Relaxed crystal structures

PdB (P-3m1), relaxed in r2SCAN:
{"group": "P-3m1", "cell": {"a": 2.965, "c": 5.802}, "sites": [["Pd", "2d", "1/3", "2/3", 0.202], ["B", "2d", "1/3", "2/3", 0.5742]]}

PdB (Pnma), relaxed in r2SCAN:
{"group": "Pnma", "cell": {"a": 6.494, "b": 3.177, "c": 4.143}, "sites": [["Pd", "4c", 0.1717, 0.25, 0.0637], ["B", "4c", 0.019, 0.25, 0.5568]]}

PdB (P63/mmc), relaxed in r2SCAN:
{"group": "P6_3/mmc", "cell": {"a": 3.847, "c": 3.356}, "sites": [["Pd", "2c", "1/3", "2/3", 0.25], ["B", "2a", 0, 0, 0]]}

PdB (P-3), relaxed in r2SCAN:
{"group": "P-3", "cell": {"a": 4.994, "c": 18.886}, "sites": [["Pd", "6g", 0.3365, 0.0319, 0.1741], ["Pd", "6g", 0.3489, 0.3466, 0.302], ["Pd", "6g", 0.3368, 0.0007, 0.4317], ["B", "6g", 0.2306, 0.112, 0.0705], ["B", "6g", 0.1986, 0.3934, 0.0159], ["B", "2d", "1/3", "2/3", 0.231], ["B", "2c", 0, 0, 0.3606], ["B", "2d", "1/3", "2/3", 0.5]]}

PdB (P-1), relaxed in r2SCAN:
{"group": "P-1", "cell": {"a": 5.084, "b": 5.117, "c": 18.75, "alpha": 88.47, "beta": 93.35, "gamma": 58.06}, "sites": [["Pd", "2i", 0.1611, 0.0984, 0.182], ["Pd", "2i", 0.8207, 0.7749, 0.1722], ["Pd", "2i", 0.4959, 0.4454, 0.1585], ["Pd", "2i", 0.2771, 0.7143, 0.3012], ["Pd", "2i", 0.5858, 0.0629, 0.2996], ["Pd", "2i", 0.9167, 0.4192, 0.3066], ["Pd", "2i", 0.3137, 0.023, 0.4299], ["Pd", "2i", 0.6423, 0.3544, 0.4349], ["Pd", "2i", 0.9721, 0.6895, 0.4317], ["B", "2i", 0.1254, 0.0738, 0.0728], ["B", "2i", 0.9346, 0.8791, 0.0744], ["B", "2i", 0.9872, 0.3431, 1.0002], ["B", "2i", 0.3429, 0.9873, 0.9995], ["B", "2i", 0.7165, 0.2861, 0.049], ["B", "2i", 0.3217, 0.6837, 0.0469], ["B", "2i", 0.2142, 0.4278, 0.2327], ["B", "2i", 0.9467, 0.045, 0.3604], ["B", "2i", 0.3321, 0.3304, 0.5003]]}

PdB (P1), relaxed in r2SCAN:
{"group": "P1", "cell": {"a": 5.117, "b": 5.117, "c": 39.601, "alpha": 90.21, "beta": 90.14, "gamma": 58.81}, "sites": [["Pd", "1a", 0.265, 0.324, 0.136], ["Pd", "1a", 0.9269, 0.9957, 0.1326], ["Pd", "1a", 0.6089, 0.667, 0.1247], ["Pd", "1a", 0.3406, 0.9719, 0.192], ["Pd", "1a", 0.6435, 0.3236, 0.1914], ["Pd", "1a", 0.9768, 0.6815, 0.1947], ["Pd", "1a", 0.9867, 0.9902, 0.2532], ["Pd", "1a", 0.3249, 0.3209, 0.2526], ["Pd", "1a", 0.6552, 0.6533, 0.254], ["Pd", "1a", 0.3294, 0.9803, 0.3161], ["Pd", "1a", 0.6489, 0.3192, 0.317], ["Pd", "1a", 0.9911, 0.6584, 0.3165], ["Pd", "1a", -0.0096, -0.0189, 0.3783], ["Pd", "1a", 0.3303, 0.3212, 0.3782], ["Pd", "1a", 0.6495, 0.6626, 0.3784], ["Pd", "1a", 0.3318, -0.0185, 0.4417], ["Pd", "1a", 0.6602, 0.3183, 0.4419], ["Pd", "1a", -0.0043, 0.653, 0.4417], ["Pd", "1a", 0.0049, -0.027, 0.5028], ["Pd", "1a", 0.3338, 0.3318, 0.5025], ["Pd", "1a", 0.6473, 0.6602, 0.5029], ["Pd", "1a", 0.3287, -0.0219, 0.5632], ["Pd", "1a", 0.6519, 0.3333, 0.5635], ["Pd", "1a", 0.0083, 0.6551, 0.5636], ["Pd", "1a", 0.0093, -0.0168, 0.6241], ["Pd", "1a", 0.323, 0.3408, 0.6241], ["Pd", "1a", 0.6511, 0.6561, 0.6241], ["Pd", "1a", 0.3284, -0.0094, 0.6851], ["Pd", "1a", 0.6635, 0.3299, 0.6847], ["Pd", "1a", 0.0001, 0.6565, 0.6854], ["Pd", "1a", -0.0062, -0.0023, 0.7484], ["Pd", "1a", 0.3279, 0.3292, 0.7475], ["Pd", "1a", 0.6619, 0.6576, 0.7488], ["Pd", "1a", 0.0091, 0.644, 0.8095], ["Pd", "1a", 0.6589, 0.3388, 0.8102], ["Pd", "1a", 0.302, 0.0067, 0.8069], ["Pd", "1a", 0.658, 0.7185, 0.8655], ["Pd", "1a", -0.0136, 0.0562, 0.869], ["Pd", "1a", 0.3168, 0.3739, 0.8768], ["B", "1a", 0.3031, 0.6658, 0.1599], ["B", "1a", 0.9876, 0.3207, 0.2191], ["B", "1a", 0.322, 0.6519, 0.2844], ["B", "1a", 0.6556, 0.9884, 0.2844], ["B", "1a", -0.01, 0.3203, 0.3474], ["B", "1a", 0.3269, 0.6525, 0.4105], ["B", "1a", 0.6589, -0.0125, 0.4104], ["B", "1a", -0.0032, 0.3186, 0.4751], ["B", "1a", 0.6618, -0.0105, 0.5337], ["B", "1a", -0.0047, 0.3243, 0.5933], ["B", "1a", 0.6641, -0.0088, 0.652], ["B", "1a", 0.3301, 0.6615, 0.7167], ["B", "1a", -0.0053, 0.3276, 0.7168], ["B", "1a", 0.6617, -0.0038, 0.7821], ["B", "1a", 0.3159, 0.6808, 0.8416], ["B", "1a", 0.2537, 0.2716, 0.0846], ["B", "1a", 0.0647, 0.0777, 0.0865], ["B", "1a", 0.1462, 0.5144, 0.0502], ["B", "1a", 0.4968, 0.1638, 0.0502], ["B", "1a", 0.8594, 0.4731, 0.0734], ["B", "1a", 0.4568, 0.8772, 0.0729], ["B", "1a", 0.0471, 0.0652, 0.0161], ["B", "1a", 0.2496, 0.2674, 0.0136], ["B", "1a", 0.1693, 0.8303, 0.0515], ["B", "1a", 0.8133, 0.1859, 0.0517], ["B", "1a", 0.444, 0.8828, 0.0282], ["B", "1a", 0.8651, 0.4612, 0.0285], ["B", "1a", 0.713, 0.7269, 0.9169], ["B", "1a", 0.9068, 0.9159, 0.915], ["B", "1a", 0.4694, 0.8352, 0.9513], ["B", "1a", 0.82, 0.4846, 0.9513], ["B", "1a", 0.511, 0.1217, 0.9281], ["B", "1a", 0.1071, 0.5242, 0.9286], ["B", "1a", 0.9178, 0.9351, 0.9854], ["B", "1a", 0.7155, 0.7327, 0.9879], ["B", "1a", 0.1535, 0.8121, 0.95], ["B", "1a", 0.7979, 0.1681, 0.9498], ["B", "1a", 0.1005, 0.538, 0.9734], ["B", "1a", 0.5221, 0.1169, 0.973]]}

PdB (P2/m), relaxed in r2SCAN:
{"group": "P2/m", "cell": {"a": 5.146, "b": 3.019, "c": 11.715, "beta": 81.95}, "sites": [["Pd", "2m", 0.4375, 0, 0.1913], ["Pd", "2n", 0.931, 0.5, 0.1899], ["Pd", "2m", 0.6882, 0, 0.3956], ["Pd", "2n", 0.1863, 0.5, 0.3967], ["B", "1e", 0.5, 0.5, 0], ["B", "2m", 0.3282, 0, 0.0001], ["B", "2n", 0.8375, 0.5, 0.0004], ["B", "2m", 0.0666, 0, 0.2919], ["B", "1h", 0.5, 0.5, 0.5]]}

PdB (C2/m), relaxed in r2SCAN:
{"group": "C2/m", "cell": {"a": 11.259, "b": 2.959, "c": 6.163, "beta": 123.27}, "sites": [["Pd", "4i", 0.1256, 0, 0.3827], ["Pd", "4i", 0.3695, 0, 0.2132], ["B", "4i", 0.0848, 0, -0.0027], ["B", "4i", 0.1904, 0.5, 0.1946]]}

PdB (P21/m), relaxed in r2SCAN:
{"group": "P2_1/m", "cell": {"a": 5.124, "b": 6.048, "c": 17.234, "beta": 95.51}, "sites": [["Pd", "2e", 0.0718, 0.25, 0.2877], ["Pd", "2e", 0.1787, 0.25, 0.5689], ["Pd", "2e", 0.2816, 0.25, 0.8491], ["Pd", "2e", 0.7162, 0.25, 0.1501], ["Pd", "2e", 0.8281, 0.25, 0.4303], ["Pd", "2e", 0.9022, 0.25, 0.7097], ["Pd", "4f", 0.2204, 0.0034, 0.1509], ["Pd", "4f", 0.3234, 0.5007, 0.4291], ["Pd", "4f", 0.41, 0.0152, 0.7105], ["B", "2e", 0.326, 0.25, 0.9761], ["B", "2e", 0.3573, 0.25, 0.0724], ["B", "2e", 0.4176, 0.25, 0.2345], ["B", "2e", 0.5029, 0.25, 0.4991], ["B", "2e", 0.6432, 0.25, 0.924], ["B", "2e", 0.6737, 0.25, 0.0216], ["B", "4f", 0.0493, 0.0047, 0.6415], ["B", "4f", 0.1418, 0.4989, 0.9246], ["B", "4f", 0.1741, 0.4999, 0.0223]]}
